Relaxed surfaces of Ba21Bi8Br18 (Fm-3m)

Miller indices refer to the conventional cell with roughly a = 20.8 Å. A slab's termination, or an adsorbate's site, needn't be the most stable one. Unless it was free, the lattice is the bulk crystal's, which may come from another functional.

A (100) slab (21 Ba, 8 Bi and 18 Br atoms), relaxed in r2SCAN with the first 17 atoms held:
47
Lattice="14.7694 0 0 0 14.7694 0 0 0 23.0164" pbc="T T F"
Br 0 0 11.127
Bi 4.856 0 11.334
Bi 9.914 0 11.334
Bi 0 4.856 11.334
Bi 0 9.914 11.334
Ba 2.484 2.484 11.413
Ba 7.385 2.477 11.37
Ba 12.286 2.484 11.413
Ba 2.477 7.385 11.37
Ba 12.292 7.385 11.37
Ba 2.484 12.286 11.413
Ba 7.385 12.292 11.37
Ba 12.286 12.286 11.413
Br 4.804 4.804 11.55
Br 9.966 4.804 11.55
Br 4.804 9.966 11.55
Br 9.966 9.966 11.55
Br 2.241 2.241 7.828
Br 12.528 2.241 7.828
Br 2.241 12.528 7.828
Br 12.528 12.528 7.828
Br 7.385 2.063 7.877
Br 2.063 7.385 7.877
Br 12.706 7.385 7.877
Br 7.385 12.706 7.877
Ba 0 0 8.014
Ba 4.952 0 8.044
Ba 9.818 0 8.044
Ba 0 4.952 8.044
Ba 0 9.818 8.044
Br 2.587 2.587 14.654
Br 12.182 2.587 14.654
Br 2.587 12.182 14.654
Br 12.182 12.182 14.654
Ba 5.021 0 14.844
Ba 9.748 0 14.844
Ba 0 5.021 14.844
Ba 4.975 4.975 14.814
Ba 9.795 4.975 14.814
Ba 0 9.748 14.844
Ba 4.975 9.795 14.814
Ba 9.795 9.795 14.814
Bi 7.385 2.523 14.872
Bi 2.523 7.385 14.872
Bi 12.247 7.385 14.872
Bi 7.385 12.247 14.872
Br 7.385 7.385 14.971

A (100) slab (21 Ba, 8 Bi and 18 Br atoms), relaxed in r2SCAN:
47
Lattice="14.7694 0 0 0 14.7694 0 0 0 23.1" pbc="T T F"
Br 2.607 2.607 8.008
Br 12.162 2.607 8.008
Br 2.607 12.162 8.008
Br 12.162 12.162 8.008
Bi 7.385 2.492 8.085
Ba 4.855 4.855 8.102
Ba 9.915 4.855 8.102
Bi 2.492 7.385 8.085
Bi 12.277 7.385 8.085
Ba 4.855 9.915 8.102
Ba 9.915 9.915 8.102
Bi 7.385 12.277 8.085
Ba 4.886 0 8.232
Ba 9.883 0 8.232
Ba 0 4.886 8.232
Ba 0 9.883 8.232
Br 7.385 7.385 8.319
Br 5.144 0 11.55
Br 9.626 0 11.55
Ba 7.385 2.446 11.55
Br 0 5.144 11.55
Br 5.101 5.101 11.55
Br 9.669 5.101 11.55
Ba 2.446 7.385 11.55
Ba 7.385 7.385 11.55
Ba 12.324 7.385 11.55
Br 0 9.626 11.55
Br 5.101 9.669 11.55
Br 9.669 9.669 11.55
Ba 7.385 12.324 11.55
Br 7.385 7.385 14.781
Ba 4.886 0 14.868
Ba 9.883 0 14.868
Ba 0 4.886 14.868
Ba 0 9.883 14.868
Bi 7.385 2.492 15.015
Ba 4.855 4.855 14.998
Ba 9.915 4.855 14.998
Bi 2.492 7.385 15.015
Bi 12.277 7.385 15.015
Ba 4.855 9.915 14.998
Ba 9.915 9.915 14.998
Bi 7.385 12.277 15.015
Br 2.607 2.607 15.092
Br 12.162 2.607 15.092
Br 2.607 12.162 15.092
Br 12.162 12.162 15.092

A (210) slab (63 Ba, 24 Bi and 54 Br atoms), relaxed in r2SCAN with the first 100 atoms held:
141
Lattice="20.8871 0 0 -10.4436 23.3525 0 0 0 34.5458" pbc="T T F"
Bi 7.01 15.547 12.507
Bi 13.877 15.547 12.507
Br 7.216 0 12.571
Ba 10.444 0 12.571
Br 13.671 0 12.571
Ba -3.47 15.563 12.556
Ba 3.47 15.563 12.556
Ba 10.444 15.582 12.613
Br 0 15.644 12.797
Br 10.444 2.886 14.014
Br 6.794 10.973 13.976
Br 14.094 10.973 13.976
Ba 6.931 3.142 14.141
Ba 13.956 3.142 14.141
Ba -3.513 10.912 14.099
Ba 3.513 10.912 14.099
Ba 0 18.64 14.141
Ba -6.974 18.697 14.122
Bi -3.434 18.746 14.106
Bi 3.434 18.746 14.106
Ba 6.974 18.697 14.122
Br 3.65 3.265 14.203
Br 17.237 3.265 14.203
Br 10.444 18.456 14.203
Br 0 10.784 14.355
Br 0 21.909 15.457
Br 6.794 6.076 15.609
Br 14.094 6.076 15.609
Br 10.444 14.238 15.609
Ba 3.513 6.199 15.67
Ba 17.375 6.199 15.67
Bi -3.434 13.948 15.705
Bi 3.434 13.948 15.705
Ba 6.974 13.997 15.689
Ba 13.914 13.997 15.689
Ba 0 14.054 15.67
Ba -3.513 21.782 15.712
Ba 3.513 21.782 15.712
Br 0 6.455 15.798
Br -6.794 21.72 15.835
Br 6.794 21.72 15.835
Br 0 17.05 17.015
Bi 7.01 1.536 17.177
Bi 13.877 1.536 17.177
Ba 3.47 1.552 17.226
Ba 17.417 1.552 17.226
Br -3.227 9.341 17.241
Ba 0 9.341 17.241
Br 3.227 9.341 17.241
Ba 10.444 17.111 17.199
Ba 10.444 1.571 17.283
Bi -7.01 17.146 17.305
Ba -3.47 17.13 17.256
Ba 3.47 17.13 17.256
Bi 7.01 17.146 17.305
Br 0 1.632 17.467
Br -3.65 20.314 18.647
Br 3.65 20.314 18.647
Br 0 12.227 18.684
Ba 0 4.628 18.812
Bi 3.434 4.734 18.777
Ba 6.974 4.685 18.793
Ba 13.914 4.685 18.793
Bi 17.454 4.734 18.777
Ba -3.513 12.483 18.812
Ba 3.513 12.483 18.812
Ba -6.931 20.253 18.77
Ba 6.931 20.253 18.77
Br 10.444 4.444 18.873
Br 6.794 12.606 18.873
Br 14.094 12.606 18.873
Br 10.444 20.125 19.025
Br 0 7.898 20.127
Ba 0 0.042 20.341
Br 10.444 0.226 20.279
Br -3.65 15.417 20.279
Br 3.65 15.417 20.279
Ba -6.931 15.54 20.341
Ba 6.931 15.54 20.341
Ba 3.513 7.77 20.383
Ba 17.375 7.77 20.383
Bi -7.01 23.289 20.376
Ba -3.47 23.338 20.36
Ba 3.47 23.338 20.36
Bi 7.01 23.289 20.376
Br 6.794 7.709 20.506
Br 14.094 7.709 20.506
Br 10.444 15.796 20.468
Br 0 3.038 21.685
Bi -3.434 10.877 21.848
Bi 3.434 10.877 21.848
Ba 3.47 3.119 21.926
Ba 10.444 3.1 21.869
Ba 17.417 3.119 21.926
Ba 6.974 10.893 21.897
Ba 13.914 10.893 21.897
Bi 7.01 3.135 21.975
Bi 13.877 3.135 21.975
Ba 0 10.912 21.954
Br 10.444 10.973 22.138
Ba 10.444 13.932 7.83
Br 7.318 14.044 8.208
Br 13.569 14.044 8.208
Br 10.444 16.779 9.378
Ba -6.992 17.059 9.56
Ba 6.992 17.059 9.56
Br -3.779 17.363 9.614
Br 3.779 17.363 9.614
Br 10.444 12.653 10.805
Br -6.695 19.971 10.906
Br 6.695 19.971 10.906
Ba -3.526 20.164 11.134
Ba 3.526 20.164 11.134
Br 0 20.542 11.11
Ba 7.033 12.501 11.159
Ba 13.854 12.501 11.159
Br -3.831 12.336 11.261
Br 3.831 12.336 11.261
Br 3.664 6.263 23.268
Br 17.223 6.263 23.268
Ba 10.444 14.007 23.347
Ba 7.072 6.237 23.412
Ba 13.815 6.237 23.412
Bi 6.99 14.148 23.394
Bi 13.898 14.148 23.394
Br 10.444 6.149 23.507
Br 0 13.799 23.499
Ba -3.523 13.948 23.526
Ba 3.523 13.948 23.526
Ba 10.444 9.305 24.93
Br 0 9.475 24.886
Bi 7.004 9.222 25.042
Bi 13.884 9.222 25.042
Ba -3.533 9.331 25.005
Ba 3.533 9.331 25.005
Ba 6.881 12.385 26.345
Br 10.444 12.369 26.263
Ba 14.007 12.385 26.345
Ba 0 12.359 26.474
Bi -3.388 12.397 26.608
Bi 3.388 12.397 26.608

A (311) slab (42 Ba, 16 Bi and 36 Br atoms), relaxed in r2SCAN with the first 42 atoms held:
94
Lattice="14.7694 0 0 -7.3847 24.4923 0 0 0 30.4668" pbc="T T F"
Br 7.385 14.21 12.88
Bi -2.529 14.122 13.067
Bi 2.529 14.122 13.067
Br -5.162 22.266 13.11
Br 5.162 22.266 13.11
Bi 4.856 5.917 13.153
Bi 9.914 5.917 13.153
Br 0 5.829 13.34
Ba 2.484 8.198 14.141
Ba 12.286 8.198 14.141
Ba 7.385 24.452 14.141
Ba 7.385 8.174 14.177
Ba -4.901 16.335 14.198
Ba 0 16.347 14.156
Ba 4.901 16.335 14.198
Br 4.804 10.355 15.006
Br 9.966 10.355 15.006
Bi 7.385 18.514 15.138
Bi 0 10.31 15.224
Br 2.282 2.389 15.286
Br 7.385 2.443 15.311
Br 12.487 2.389 15.286
Br -2.581 18.375 15.311
Br 2.581 18.375 15.311
Ba -4.907 20.786 16.249
Ba 4.907 20.786 16.249
Ba 0 4.453 16.259
Ba 4.968 4.453 16.259
Ba 9.802 4.453 16.259
Ba -2.477 12.613 16.269
Ba 2.477 12.613 16.269
Br 2.282 6.517 17.232
Br 7.385 6.464 17.207
Br 12.487 6.517 17.232
Br 4.804 15.024 17.207
Br 9.966 15.024 17.207
Bi 7.385 23.089 17.294
Bi 0 14.884 17.38
Br -2.581 23.044 17.512
Br 2.581 23.044 17.512
Ba -2.484 17.064 18.32
Ba 2.484 17.064 18.32
Ba 4.732 3.141 8.22
Ba 10.038 3.141 8.22
Bi 7.385 5.061 8.621
Br 2.69 5.275 9.059
Br 12.079 5.275 9.059
Br 4.845 13.796 9.119
Br 9.924 13.796 9.119
Br 0 13.858 9.162
Ba 5.021 7.409 10.045
Ba 9.748 7.409 10.045
Ba 7.385 15.418 9.966
Ba -2.446 15.69 10.152
Ba 2.446 15.69 10.152
Br 4.932 1.768 10.95
Br 9.838 1.768 10.95
Bi 7.385 9.753 10.972
Br -5.215 17.611 10.969
Br 0 17.602 11.031
Br 5.215 17.611 10.969
Bi 0 1.488 11.098
Br -2.544 9.691 11.207
Br 2.544 9.691 11.207
Ba 2.382 3.63 11.977
Ba 12.387 3.63 11.977
Ba 4.919 11.819 11.96
Ba 9.85 11.819 11.96
Ba 0 11.877 11.978
Ba 7.385 3.695 12.067
Ba 7.385 20.2 12.205
Ba 0 8.756 18.141
Ba 7.385 0.694 18.313
Ba 2.425 0.789 18.295
Ba 12.344 0.789 18.295
Ba 7.385 17.156 18.323
Br 0 2.862 18.998
Br -2.147 10.953 19.35
Br 2.147 10.953 19.35
Bi 4.874 3.018 19.485
Bi 9.896 3.018 19.485
Br 0 19.107 19.5
Bi -4.831 19.16 19.529
Bi 4.831 19.16 19.529
Ba 7.385 5.077 20.123
Ba 0 13.022 20.1
Ba -2.4 21.379 20.281
Ba 2.4 21.379 20.281
Ba 7.385 21.399 20.293
Br -4.783 23.581 21.247
Br 4.783 23.581 21.247
Bi 0 23.536 21.668
Ba 4.846 1.133 22.218
Ba 9.924 1.133 22.218

A (110) slab (42 Ba, 16 Bi and 36 Br atoms), relaxed in r2SCAN with the first 63 atoms held:
94
Lattice="14.7694 0 0 0 20.8871 0 0 0 33.0983" pbc="T T F"
Br 4.804 6.794 12.704
Br 9.966 6.794 12.704
Br 4.804 14.094 12.704
Br 9.966 14.094 12.704
Ba 0 3.47 12.807
Ba 4.901 3.513 12.801
Ba 9.869 3.513 12.801
Bi 0 7.01 12.756
Bi 0 13.877 12.756
Ba 0 17.417 12.807
Ba 4.901 17.375 12.801
Ba 9.869 17.375 12.801
Ba 0 10.444 12.868
Br 5.103 0 13.003
Br 9.667 0 13.003
Br 0 0 13.062
Ba 2.417 0 15.285
Ba 7.385 0 15.285
Ba 12.352 0 15.285
Br 7.385 3.227 15.285
Bi 2.529 3.434 15.285
Bi 12.241 3.434 15.285
Ba 2.477 6.974 15.285
Ba 12.292 6.974 15.285
Br 2.223 10.444 15.285
Br 12.547 10.444 15.285
Ba 2.477 13.914 15.285
Ba 12.292 13.914 15.285
Bi 2.529 17.454 15.285
Bi 12.241 17.454 15.285
Br 7.385 17.66 15.285
Br 0 0 17.508
Br 5.103 0 17.567
Br 9.667 0 17.567
Ba 0 10.444 17.702
Ba 0 3.47 17.762
Ba 4.901 3.513 17.769
Ba 9.869 3.513 17.769
Bi 0 7.01 17.814
Bi 0 13.877 17.814
Ba 0 17.417 17.762
Ba 4.901 17.375 17.769
Ba 9.869 17.375 17.769
Br 4.804 6.794 17.866
Br 9.966 6.794 17.866
Br 4.804 14.094 17.866
Br 9.966 14.094 17.866
Bi 7.385 3.434 20.141
Br 2.581 3.65 20.088
Br 12.188 3.65 20.088
Br 2.581 17.237 20.088
Br 12.188 17.237 20.088
Bi 7.385 17.454 20.141
Ba 2.484 6.931 20.186
Ba 12.286 6.931 20.186
Ba 7.385 6.974 20.192
Ba 7.385 13.914 20.192
Ba 2.484 13.956 20.186
Ba 12.286 13.956 20.186
Ba 7.385 0 20.252
Br 2.282 10.444 20.387
Br 7.385 10.444 20.447
Br 12.487 10.444 20.387
Ba 0 10.444 7.899
Br 0 7.329 8.226
Br 0 13.558 8.226
Br 2.235 10.444 10.172
Br 12.535 10.444 10.172
Ba 2.446 7.005 10.515
Ba 12.324 7.005 10.515
Ba 2.446 13.882 10.515
Ba 12.324 13.882 10.515
Br 2.649 3.817 10.556
Br 12.12 3.817 10.556
Br 2.649 17.07 10.556
Br 12.12 17.07 10.556
Br 5.127 0 22.612
Br 9.642 0 22.612
Bi 4.79 6.99 22.635
Bi 9.979 6.99 22.635
Ba 4.887 10.444 22.551
Ba 9.882 10.444 22.551
Bi 4.79 13.897 22.635
Bi 9.979 13.897 22.635
Ba 4.971 3.522 22.699
Ba 9.798 3.522 22.699
Ba 4.971 17.365 22.699
Ba 9.798 17.365 22.699
Br 7.385 10.444 24.782
Ba 7.385 6.887 24.883
Ba 7.385 14 24.883
Ba 7.385 0 25.022
Bi 7.385 3.39 25.159
Bi 7.385 17.497 25.159
